Relaxed crystal structures

Ag2Ga2TeS3 (C2), relaxed in r2SCANh:
{"group": "C2", "cell": {"a": 12.08, "b": 5.807, "c": 6.048, "beta": 117.6}, "sites": [["Ag", "4c", 0.142, 0, 0.8736], ["Ga", "4c", 0.1295, 0.456, 0.3932], ["Te", "2a", 0, 0.7008, 0], ["S", "2b", 0, 0.2481, 0.5], ["S", "4c", 0.2489, 0.7128, 0.7017]]}

Ag16BiGa15Te8S24 (P1), relaxed in r2SCANh:
{"group": "P1", "cell": {"a": 12.231, "b": 13.121, "c": 12.052, "alpha": 116.91, "beta": 62.18, "gamma": 102.49}, "sites": [["Ag", "1a", 0.142, 0.9991, 0.5627], ["Ag", "1a", 0.3823, 0.747, 0.8033], ["Ag", "1a", 0.6586, 0.2653, 0.687], ["Ag", "1a", 0.8436, 1.0137, 0.9597], ["Ag", "1a", 0.1526, 0.508, 0.8108], ["Ag", "1a", 0.3721, 0.2613, 0.063], ["Ag", "1a", 0.6504, 0.7505, 0.9353], ["Ag", "1a", 0.8757, 0.5035, 0.1823], ["Ag", "1a", 0.1443, 1.017, 0.0821], ["Ag", "1a", 0.371, 0.7458, 0.3017], ["Ag", "1a", 0.6631, 0.237, 0.1813], ["Ag", "1a", 0.8664, 1.0011, 0.4336], ["Ag", "1a", 0.1438, 0.4868, 0.2977], ["Ag", "1a", 0.3617, 0.2457, 0.5612], ["Ag", "1a", 0.6389, 0.743, 0.4233], ["Ag", "1a", 0.8754, 0.5159, 0.6766], ["Bi", "1a", 0.159, 0.7955, 0.6643], ["Ga", "1a", 0.3833, 0.0321, 0.7195], ["Ga", "1a", 0.6374, 0.027, 0.8086], ["Ga", "1a", 0.8822, 0.2765, 0.826], ["Ga", "1a", 0.1364, 0.2706, 0.9338], ["Ga", "1a", 0.3801, 0.5216, 0.9531], ["Ga", "1a", 0.6444, 0.5197, 0.0556], ["Ga", "1a", 0.8812, 0.7754, 0.081], ["Ga", "1a", 0.1387, 0.7722, 0.1877], ["Ga", "1a", 0.3797, 0.023, 0.2066], ["Ga", "1a", 0.6333, 0.0206, 0.3186], ["Ga", "1a", 0.8764, 0.271, 0.3326], ["Ga", "1a", 0.1395, 0.2729, 0.4371], ["Ga", "1a", 0.3886, 0.5068, 0.4379], ["Ga", "1a", 0.6367, 0.5194, 0.558], ["Ga", "1a", 0.8612, 0.7802, 0.5815], ["Te", "1a", 0.0138, 0.6576, 0.8197], ["Te", "1a", 0.5145, 0.905, 0.9497], ["Te", "1a", 0.0036, 0.1506, 0.0747], ["Te", "1a", 0.529, 0.3889, 0.1849], ["Te", "1a", 0.0073, 0.6543, 0.3302], ["Te", "1a", 0.4953, 0.9021, 0.4585], ["Te", "1a", 0.0076, 0.1496, 0.5705], ["Te", "1a", 0.5045, 0.3981, 0.6956], ["S", "1a", -0.0334, 0.897, 0.7036], ["S", "1a", 0.2717, 0.6119, 0.4296], ["S", "1a", 0.2768, 0.9126, 0.8255], ["S", "1a", 0.5159, 0.1394, 0.812], ["S", "1a", 0.7387, 0.8935, 0.5881], ["S", "1a", 0.7578, 0.1493, 0.9147], ["S", "1a", 0.0113, 0.3768, 0.9317], ["S", "1a", 0.253, 0.1374, 0.7203], ["S", "1a", 0.2594, 0.3899, 0.0392], ["S", "1a", 0.5124, 0.6207, 0.0549], ["S", "1a", 0.7701, 0.4023, 0.8359], ["S", "1a", 0.7644, 0.6419, 0.1648], ["S", "1a", 0.0098, 0.876, 0.1863], ["S", "1a", 0.2599, 0.6453, 0.9698], ["S", "1a", 0.2592, 0.8932, 0.2968], ["S", "1a", 0.5076, 0.1242, 0.3138], ["S", "1a", 0.7518, 0.8924, 0.1012], ["S", "1a", 0.7558, 0.1424, 0.4234], ["S", "1a", 0.0062, 0.3724, 0.4359], ["S", "1a", 0.2637, 0.1491, 0.2206], ["S", "1a", 0.2601, 0.3907, 0.5452], ["S", "1a", 0.5073, 0.6192, 0.5534], ["S", "1a", 0.7604, 0.3932, 0.3421], ["S", "1a", 0.7518, 0.6458, 0.6686]]}

Ag16Ga15AsTe8S24 (P1), relaxed in r2SCANh:
{"group": "P1", "cell": {"a": 12.155, "b": 13.118, "c": 12.013, "alpha": 116.87, "beta": 62.25, "gamma": 102.59}, "sites": [["Ag", "1a", 0.142, 0.9991, 0.5627], ["Ag", "1a", 0.3755, 0.7515, 0.7988], ["Ag", "1a", 0.6546, 0.2662, 0.6885], ["Ag", "1a", 0.844, 1.0249, 0.9602], ["Ag", "1a", 0.1559, 0.5136, 0.8056], ["Ag", "1a", 0.3746, 0.266, 0.0595], ["Ag", "1a", 0.6478, 0.7602, 0.9372], ["Ag", "1a", 0.8773, 0.51, 0.1822], ["Ag", "1a", 0.148, 1.0214, 0.0773], ["Ag", "1a", 0.3669, 0.7472, 0.3065], ["Ag", "1a", 0.6638, 0.2469, 0.1821], ["Ag", "1a", 0.8689, 1.0071, 0.4322], ["Ag", "1a", 0.153, 0.4988, 0.3], ["Ag", "1a", 0.3673, 0.2502, 0.557], ["Ag", "1a", 0.6508, 0.7498, 0.419], ["Ag", "1a", 0.8819, 0.5209, 0.6754], ["As", "1a", 0.1536, 0.7986, 0.6716], ["Ga", "1a", 0.3792, 0.0322, 0.7116], ["Ga", "1a", 0.6382, 0.0304, 0.8067], ["Ga", "1a", 0.8839, 0.2825, 0.8236], ["Ga", "1a", 0.1388, 0.2783, 0.9329], ["Ga", "1a", 0.3817, 0.5287, 0.9526], ["Ga", "1a", 0.6468, 0.5271, 0.0528], ["Ga", "1a", 0.8862, 0.784, 0.0755], ["Ga", "1a", 0.1404, 0.7782, 0.1877], ["Ga", "1a", 0.3808, 0.0276, 0.2054], ["Ga", "1a", 0.6363, 0.0261, 0.3172], ["Ga", "1a", 0.8796, 0.2782, 0.3325], ["Ga", "1a", 0.1427, 0.2779, 0.4356], ["Ga", "1a", 0.3904, 0.5157, 0.4394], ["Ga", "1a", 0.6404, 0.5273, 0.5591], ["Ga", "1a", 0.8698, 0.7861, 0.5856], ["Te", "1a", 0.0246, 0.6702, 0.8113], ["Te", "1a", 0.509, 0.9084, 0.9463], ["Te", "1a", 0.0065, 0.1582, 0.0741], ["Te", "1a", 0.5294, 0.398, 0.1847], ["Te", "1a", 0.0098, 0.6604, 0.3311], ["Te", "1a", 0.5002, 0.9042, 0.4533], ["Te", "1a", 0.0114, 0.1543, 0.5696], ["Te", "1a", 0.507, 0.4051, 0.6955], ["S", "1a", -0.0224, 0.8989, 0.7101], ["S", "1a", 0.2674, 0.626, 0.4478], ["S", "1a", 0.2611, 0.9092, 0.8142], ["S", "1a", 0.511, 0.1376, 0.8096], ["S", "1a", 0.748, 0.8987, 0.5886], ["S", "1a", 0.7568, 0.1563, 0.9144], ["S", "1a", 0.0129, 0.3845, 0.9306], ["S", "1a", 0.2541, 0.1452, 0.7179], ["S", "1a", 0.2613, 0.3977, 0.04], ["S", "1a", 0.5124, 0.6292, 0.057], ["S", "1a", 0.7712, 0.4078, 0.8325], ["S", "1a", 0.7714, 0.6484, 0.1574], ["S", "1a", 0.0126, 0.8826, 0.185], ["S", "1a", 0.26, 0.6513, 0.9692], ["S", "1a", 0.2613, 0.8985, 0.297], ["S", "1a", 0.5113, 0.129, 0.31], ["S", "1a", 0.7545, 0.8999, 0.0979], ["S", "1a", 0.7583, 0.1491, 0.4232], ["S", "1a", 0.0116, 0.3793, 0.4339], ["S", "1a", 0.2661, 0.1541, 0.2183], ["S", "1a", 0.2651, 0.3953, 0.5429], ["S", "1a", 0.5131, 0.6273, 0.5516], ["S", "1a", 0.763, 0.4006, 0.3427], ["S", "1a", 0.7561, 0.652, 0.6715]]}

YAg16Ga15Te8S24 (P1), relaxed in r2SCANh:
{"group": "P1", "cell": {"a": 12.205, "b": 13.121, "c": 12.067, "alpha": 117.15, "beta": 62.33, "gamma": 102.33}, "sites": [["Ag", "1a", 0.142, 0.9991, 0.5627], ["Ag", "1a", 0.3707, 0.7509, 0.8075], ["Ag", "1a", 0.6536, 0.2618, 0.6866], ["Ag", "1a", 0.8483, 1.0061, 0.9519], ["Ag", "1a", 0.1446, 0.5038, 0.8122], ["Ag", "1a", 0.3636, 0.2596, 0.0661], ["Ag", "1a", 0.646, 0.7484, 0.9364], ["Ag", "1a", 0.8665, 0.5028, 0.1844], ["Ag", "1a", 0.139, 1.01, 0.0794], ["Ag", "1a", 0.3614, 0.7474, 0.3098], ["Ag", "1a", 0.6573, 0.2383, 0.1823], ["Ag", "1a", 0.8617, 1.0025, 0.4368], ["Ag", "1a", 0.1393, 0.4888, 0.302], ["Ag", "1a", 0.3593, 0.2495, 0.5626], ["Ag", "1a", 0.6312, 0.7454, 0.4329], ["Ag", "1a", 0.8697, 0.5147, 0.6845], ["Y", "1a", 0.1544, 0.7916, 0.6657], ["Ga", "1a", 0.3804, 0.0352, 0.7194], ["Ga", "1a", 0.6329, 0.0262, 0.812], ["Ga", "1a", 0.8762, 0.2749, 0.829], ["Ga", "1a", 0.1312, 0.2714, 0.9371], ["Ga", "1a", 0.3746, 0.523, 0.9559], ["Ga", "1a", 0.6371, 0.5199, 0.0599], ["Ga", "1a", 0.8742, 0.7707, 0.0831], ["Ga", "1a", 0.1333, 0.772, 0.1883], ["Ga", "1a", 0.3753, 0.0227, 0.2065], ["Ga", "1a", 0.6301, 0.0207, 0.3165], ["Ga", "1a", 0.8721, 0.2715, 0.3337], ["Ga", "1a", 0.134, 0.2723, 0.4382], ["Ga", "1a", 0.3839, 0.5078, 0.4408], ["Ga", "1a", 0.6328, 0.5209, 0.5613], ["Ga", "1a", 0.86, 0.7786, 0.5799], ["Te", "1a", 0.0075, 0.6569, 0.8267], ["Te", "1a", 0.5091, 0.9029, 0.9497], ["Te", "1a", 0.0007, 0.1504, 0.0759], ["Te", "1a", 0.5209, 0.3888, 0.1875], ["Te", "1a", 0.0028, 0.6523, 0.328], ["Te", "1a", 0.4924, 0.9041, 0.4591], ["Te", "1a", 0.0041, 0.1496, 0.5726], ["Te", "1a", 0.5018, 0.3998, 0.6984], ["S", "1a", -0.025, 0.8905, 0.6949], ["S", "1a", 0.2641, 0.6173, 0.4395], ["S", "1a", 0.2698, 0.9136, 0.8188], ["S", "1a", 0.5117, 0.1397, 0.8153], ["S", "1a", 0.737, 0.8942, 0.5906], ["S", "1a", 0.7563, 0.1454, 0.916], ["S", "1a", 0.0046, 0.3762, 0.9354], ["S", "1a", 0.2504, 0.1413, 0.7212], ["S", "1a", 0.2544, 0.3916, 0.0422], ["S", "1a", 0.5051, 0.6228, 0.0607], ["S", "1a", 0.7613, 0.3997, 0.8403], ["S", "1a", 0.7532, 0.6429, 0.1735], ["S", "1a", 0.0026, 0.8752, 0.1892], ["S", "1a", 0.2542, 0.645, 0.9702], ["S", "1a", 0.2552, 0.8931, 0.2964], ["S", "1a", 0.5028, 0.1249, 0.3143], ["S", "1a", 0.7486, 0.8913, 0.1006], ["S", "1a", 0.7519, 0.1425, 0.423], ["S", "1a", 0.0009, 0.3737, 0.4387], ["S", "1a", 0.2565, 0.1469, 0.2209], ["S", "1a", 0.255, 0.3914, 0.5456], ["S", "1a", 0.5007, 0.6202, 0.5586], ["S", "1a", 0.7546, 0.3936, 0.3444], ["S", "1a", 0.7505, 0.6464, 0.6695]]}

Ag16Ga15SbTe8S24 (P1), relaxed in r2SCANh:
{"group": "P1", "cell": {"a": 12.219, "b": 13.116, "c": 12.017, "alpha": 116.83, "beta": 62.2, "gamma": 102.57}, "sites": [["Ag", "1a", 0.142, 0.9991, 0.5627], ["Ag", "1a", 0.3825, 0.7475, 0.7979], ["Ag", "1a", 0.66, 0.2667, 0.6851], ["Ag", "1a", 0.8435, 1.0225, 0.9616], ["Ag", "1a", 0.1556, 0.5123, 0.8056], ["Ag", "1a", 0.3759, 0.2639, 0.0593], ["Ag", "1a", 0.6511, 0.7555, 0.9342], ["Ag", "1a", 0.8798, 0.5067, 0.1791], ["Ag", "1a", 0.1492, 1.0186, 0.0768], ["Ag", "1a", 0.373, 0.7458, 0.2998], ["Ag", "1a", 0.6662, 0.2412, 0.1798], ["Ag", "1a", 0.87, 1.0032, 0.4299], ["Ag", "1a", 0.149, 0.4929, 0.297], ["Ag", "1a", 0.3666, 0.2463, 0.5565], ["Ag", "1a", 0.6466, 0.7442, 0.4158], ["Ag", "1a", 0.8831, 0.5206, 0.6736], ["Sb", "1a", 0.1643, 0.8018, 0.6563], ["Ga", "1a", 0.3851, 0.0326, 0.7137], ["Ga", "1a", 0.6401, 0.0286, 0.8049], ["Ga", "1a", 0.8859, 0.2795, 0.8218], ["Ga", "1a", 0.1401, 0.2741, 0.9308], ["Ga", "1a", 0.3832, 0.5244, 0.9502], ["Ga", "1a", 0.6491, 0.5227, 0.0504], ["Ga", "1a", 0.8878, 0.7794, 0.0732], ["Ga", "1a", 0.1418, 0.7748, 0.1854], ["Ga", "1a", 0.3824, 0.0246, 0.2039], ["Ga", "1a", 0.6376, 0.0227, 0.3151], ["Ga", "1a", 0.8807, 0.2741, 0.3303], ["Ga", "1a", 0.1436, 0.2746, 0.4335], ["Ga", "1a", 0.3929, 0.5087, 0.4355], ["Ga", "1a", 0.6409, 0.5219, 0.5555], ["Ga", "1a", 0.8647, 0.7832, 0.5819], ["Te", "1a", 0.0252, 0.6667, 0.8097], ["Te", "1a", 0.514, 0.9065, 0.9456], ["Te", "1a", 0.0079, 0.154, 0.0722], ["Te", "1a", 0.5329, 0.3923, 0.1813], ["Te", "1a", 0.01, 0.6576, 0.3294], ["Te", "1a", 0.5002, 0.9028, 0.4536], ["Te", "1a", 0.0115, 0.151, 0.5672], ["Te", "1a", 0.5074, 0.4004, 0.6929], ["S", "1a", -0.0324, 0.8986, 0.7082], ["S", "1a", 0.2735, 0.616, 0.4342], ["S", "1a", 0.2737, 0.9104, 0.8173], ["S", "1a", 0.5167, 0.1393, 0.8086], ["S", "1a", 0.7434, 0.8954, 0.5851], ["S", "1a", 0.7589, 0.1534, 0.9121], ["S", "1a", 0.0152, 0.3802, 0.9278], ["S", "1a", 0.2558, 0.1401, 0.7171], ["S", "1a", 0.2624, 0.3934, 0.0376], ["S", "1a", 0.5153, 0.6237, 0.0525], ["S", "1a", 0.7746, 0.4053, 0.8304], ["S", "1a", 0.7719, 0.6445, 0.1563], ["S", "1a", 0.0139, 0.8786, 0.1826], ["S", "1a", 0.2622, 0.6476, 0.9673], ["S", "1a", 0.2619, 0.8953, 0.2955], ["S", "1a", 0.5118, 0.1256, 0.3094], ["S", "1a", 0.7556, 0.8956, 0.0968], ["S", "1a", 0.7594, 0.1451, 0.4209], ["S", "1a", 0.0111, 0.3753, 0.4329], ["S", "1a", 0.2676, 0.151, 0.2168], ["S", "1a", 0.265, 0.3914, 0.5417], ["S", "1a", 0.5131, 0.6218, 0.5489], ["S", "1a", 0.7648, 0.3962, 0.3394], ["S", "1a", 0.7552, 0.648, 0.6676]]}

Ag16ScGa15Te8S24 (P1), relaxed in r2SCANh:
{"group": "P1", "cell": {"a": 12.156, "b": 13.113, "c": 12.07, "alpha": 117.33, "beta": 62.45, "gamma": 102.18}, "sites": [["Ag", "1a", 0.142, 0.9991, 0.5627], ["Ag", "1a", 0.3612, 0.7546, 0.8087], ["Ag", "1a", 0.6482, 0.2569, 0.6852], ["Ag", "1a", 0.8538, 1.0048, 0.9429], ["Ag", "1a", 0.1427, 0.5011, 0.8105], ["Ag", "1a", 0.3591, 0.2576, 0.0637], ["Ag", "1a", 0.6423, 0.7503, 0.9366], ["Ag", "1a", 0.8607, 0.5037, 0.1846], ["Ag", "1a", 0.14, 1.0056, 0.0701], ["Ag", "1a", 0.3576, 0.7513, 0.3121], ["Ag", "1a", 0.65, 0.2444, 0.183], ["Ag", "1a", 0.8601, 1.0045, 0.4361], ["Ag", "1a", 0.1399, 0.4962, 0.3063], ["Ag", "1a", 0.3594, 0.2526, 0.5602], ["Ag", "1a", 0.6321, 0.749, 0.4366], ["Ag", "1a", 0.863, 0.5101, 0.6851], ["Sc", "1a", 0.1397, 0.7826, 0.6785], ["Ga", "1a", 0.3763, 0.0328, 0.7117], ["Ga", "1a", 0.6303, 0.0259, 0.8118], ["Ga", "1a", 0.8728, 0.2748, 0.8289], ["Ga", "1a", 0.1299, 0.2737, 0.9368], ["Ga", "1a", 0.3718, 0.5247, 0.9554], ["Ga", "1a", 0.6323, 0.5223, 0.0607], ["Ga", "1a", 0.8701, 0.772, 0.083], ["Ga", "1a", 0.1307, 0.7734, 0.187], ["Ga", "1a", 0.3723, 0.0235, 0.2052], ["Ga", "1a", 0.63, 0.023, 0.3134], ["Ga", "1a", 0.8711, 0.2738, 0.3315], ["Ga", "1a", 0.131, 0.273, 0.4371], ["Ga", "1a", 0.3773, 0.5148, 0.4462], ["Ga", "1a", 0.6303, 0.523, 0.5616], ["Ga", "1a", 0.8628, 0.777, 0.5787], ["Te", "1a", 0.0024, 0.654, 0.8267], ["Te", "1a", 0.5037, 0.9025, 0.9474], ["Te", "1a", 0.0008, 0.1519, 0.0737], ["Te", "1a", 0.5112, 0.3945, 0.191], ["Te", "1a", 0.0006, 0.6524, 0.3242], ["Te", "1a", 0.496, 0.9048, 0.4528], ["Te", "1a", 0.0031, 0.1505, 0.5722], ["Te", "1a", 0.501, 0.4015, 0.698], ["S", "1a", -0.0148, 0.8829, 0.6891], ["S", "1a", 0.2554, 0.6311, 0.4547], ["S", "1a", 0.2595, 0.9084, 0.8059], ["S", "1a", 0.5055, 0.1359, 0.8137], ["S", "1a", 0.741, 0.8958, 0.5909], ["S", "1a", 0.7538, 0.1453, 0.9167], ["S", "1a", 0.0006, 0.3775, 0.936], ["S", "1a", 0.2497, 0.1458, 0.7192], ["S", "1a", 0.2517, 0.3951, 0.0437], ["S", "1a", 0.5007, 0.6262, 0.0619], ["S", "1a", 0.7547, 0.3983, 0.8414], ["S", "1a", 0.7489, 0.6452, 0.174], ["S", "1a", -0.0001, 0.8769, 0.1874], ["S", "1a", 0.2508, 0.646, 0.9683], ["S", "1a", 0.2521, 0.8949, 0.2952], ["S", "1a", 0.501, 0.1266, 0.3115], ["S", "1a", 0.7484, 0.8936, 0.0962], ["S", "1a", 0.7515, 0.145, 0.4206], ["S", "1a", -0.0001, 0.3764, 0.4372], ["S", "1a", 0.2523, 0.1466, 0.219], ["S", "1a", 0.2523, 0.3936, 0.5445], ["S", "1a", 0.498, 0.6239, 0.5604], ["S", "1a", 0.7511, 0.3953, 0.3437], ["S", "1a", 0.7495, 0.6471, 0.6695]]}

Ag16Ga16Te7SeS24 (C2), relaxed in r2SCANh:
{"group": "C2", "cell": {"a": 12.055, "b": 23.183, "c": 12.073, "beta": 117.71}, "sites": [["Ag", "4c", 0.0572, 0, 0.852], ["Ag", "4c", 0.0613, 0.3808, 0.3673], ["Ag", "4c", 0.0643, 0.6289, 0.3562], ["Ag", "4c", 0.0636, 0.8763, 0.3582], ["Ag", "4c", 0.0646, 0.251, 0.8584], ["Ag", "4c", 0.0649, 0.5008, 0.8595], ["Ag", "4c", 0.0654, 0.7521, 0.859], ["Ag", "4c", 0.0663, 0.1249, 0.3596], ["Ga", "4c", 0.1864, 0.511, 0.623], ["Ga", "4c", 0.195, 0.2624, 0.6295], ["Ga", "4c", 0.1955, 0.3872, 0.1305], ["Ga", "4c", 0.197, 0.1358, 0.1312], ["Ga", "4c", 0.1972, 0.6369, 0.1291], ["Ga", "4c", 0.198, 0.0121, 0.6297], ["Ga", "4c", 0.1982, 0.7625, 0.6291], ["Ga", "4c", 0.199, 0.8873, 0.13], ["Te", "2a", 0, 0.0742, 0], ["Te", "2a", 0, 0.3254, 0], ["Te", "2a", 0, 0.5756, 0], ["Te", "2a", 0, 0.8266, 0], ["Te", "2b", 0, 0.1998, 0.5], ["Te", "2b", 0, 0.7016, 0.5], ["Te", "2b", 0, 0.9511, 0.5], ["Se", "2b", 0, 0.4555, 0.5], ["S", "4c", 0.1447, 0.3239, 0.7486], ["S", "4c", 0.1451, 0.5724, 0.7482], ["S", "4c", 0.1472, 0.4477, 0.2525], ["S", "4c", 0.1484, 0.0727, 0.75], ["S", "4c", 0.1484, 0.1974, 0.251], ["S", "4c", 0.149, 0.6992, 0.2482], ["S", "4c", 0.1492, 0.8232, 0.7499], ["S", "4c", 0.1569, 0.9475, 0.2564], ["S", "4c", 0.2454, 0.5633, 0.4982], ["S", "4c", 0.2474, 0.3147, 0.4997], ["S", "4c", 0.2481, 0.9393, 0.9969], ["S", "4c", 0.2498, 0.1883, 0.0015]]}

NaAg15Ga16Te8S24 (P1), relaxed in r2SCANh:
{"group": "P1", "cell": {"a": 12.043, "b": 13.127, "c": 12.143, "alpha": 117.34, "beta": 62.28, "gamma": 102.1}, "sites": [["Na", "1a", 0.1722, 0.9846, 0.5519], ["Ag", "1a", 0.3582, 0.7518, 0.8126], ["Ag", "1a", 0.6443, 0.2487, 0.6868], ["Ag", "1a", 0.8566, 1.001, 0.9401], ["Ag", "1a", 0.1434, 0.4918, 0.8068], ["Ag", "1a", 0.3595, 0.2521, 0.0619], ["Ag", "1a", 0.6438, 0.7466, 0.9341], ["Ag", "1a", 0.8556, 0.501, 0.1897], ["Ag", "1a", 0.1404, 0.9978, 0.0625], ["Ag", "1a", 0.3591, 0.7459, 0.3063], ["Ag", "1a", 0.642, 0.2455, 0.1852], ["Ag", "1a", 0.8647, 1.0062, 0.4394], ["Ag", "1a", 0.1389, 0.5008, 0.3183], ["Ag", "1a", 0.3586, 0.2525, 0.5627], ["Ag", "1a", 0.6381, 0.7508, 0.4387], ["Ag", "1a", 0.8585, 0.5022, 0.6878], ["Ga", "1a", 0.1263, 0.7701, 0.6916], ["Ga", "1a", 0.3701, 0.0252, 0.7129], ["Ga", "1a", 0.6334, 0.0209, 0.8103], ["Ga", "1a", 0.8744, 0.2703, 0.8292], ["Ga", "1a", 0.129, 0.2763, 0.946], ["Ga", "1a", 0.3709, 0.5208, 0.956], ["Ga", "1a", 0.6315, 0.5197, 0.0617], ["Ga", "1a", 0.8687, 0.7715, 0.0829], ["Ga", "1a", 0.1298, 0.7676, 0.181], ["Ga", "1a", 0.3726, 0.0203, 0.2003], ["Ga", "1a", 0.6278, 0.0211, 0.3149], ["Ga", "1a", 0.869, 0.2709, 0.333], ["Ga", "1a", 0.1294, 0.2695, 0.4369], ["Ga", "1a", 0.3709, 0.5221, 0.4559], ["Ga", "1a", 0.6288, 0.521, 0.563], ["Ga", "1a", 0.8702, 0.7708, 0.5802], ["Te", "1a", 0.0005, 0.6477, 0.8264], ["Te", "1a", 0.5046, 0.8987, 0.9445], ["Te", "1a", -0.0005, 0.1504, 0.076], ["Te", "1a", 0.502, 0.3994, 0.199], ["Te", "1a", 0.0008, 0.6494, 0.3227], ["Te", "1a", 0.4935, 0.9014, 0.4529], ["Te", "1a", 0.0107, 0.1474, 0.5738], ["Te", "1a", 0.5018, 0.3988, 0.6988], ["S", "1a", -0.006, 0.8723, 0.6918], ["S", "1a", 0.2482, 0.6448, 0.4719], ["S", "1a", 0.2493, 0.8939, 0.7976], ["S", "1a", 0.5018, 0.1264, 0.8137], ["S", "1a", 0.7501, 0.8931, 0.5917], ["S", "1a", 0.7528, 0.143, 0.9197], ["S", "1a", -0.0017, 0.3766, 0.9408], ["S", "1a", 0.2531, 0.1528, 0.7302], ["S", "1a", 0.2503, 0.3974, 0.0528], ["S", "1a", 0.5019, 0.6236, 0.0593], ["S", "1a", 0.7516, 0.392, 0.8436], ["S", "1a", 0.7489, 0.6438, 0.173], ["S", "1a", -0.0021, 0.8749, 0.1877], ["S", "1a", 0.2488, 0.639, 0.9642], ["S", "1a", 0.2565, 0.8861, 0.2798], ["S", "1a", 0.497, 0.1242, 0.3127], ["S", "1a", 0.7462, 0.8927, 0.0968], ["S", "1a", 0.7504, 0.1416, 0.4216], ["S", "1a", -0.0022, 0.3741, 0.4388], ["S", "1a", 0.2491, 0.1428, 0.2174], ["S", "1a", 0.2516, 0.3927, 0.5432], ["S", "1a", 0.4986, 0.6255, 0.5628], ["S", "1a", 0.7468, 0.3918, 0.3455], ["S", "1a", 0.7511, 0.642, 0.6687]]}
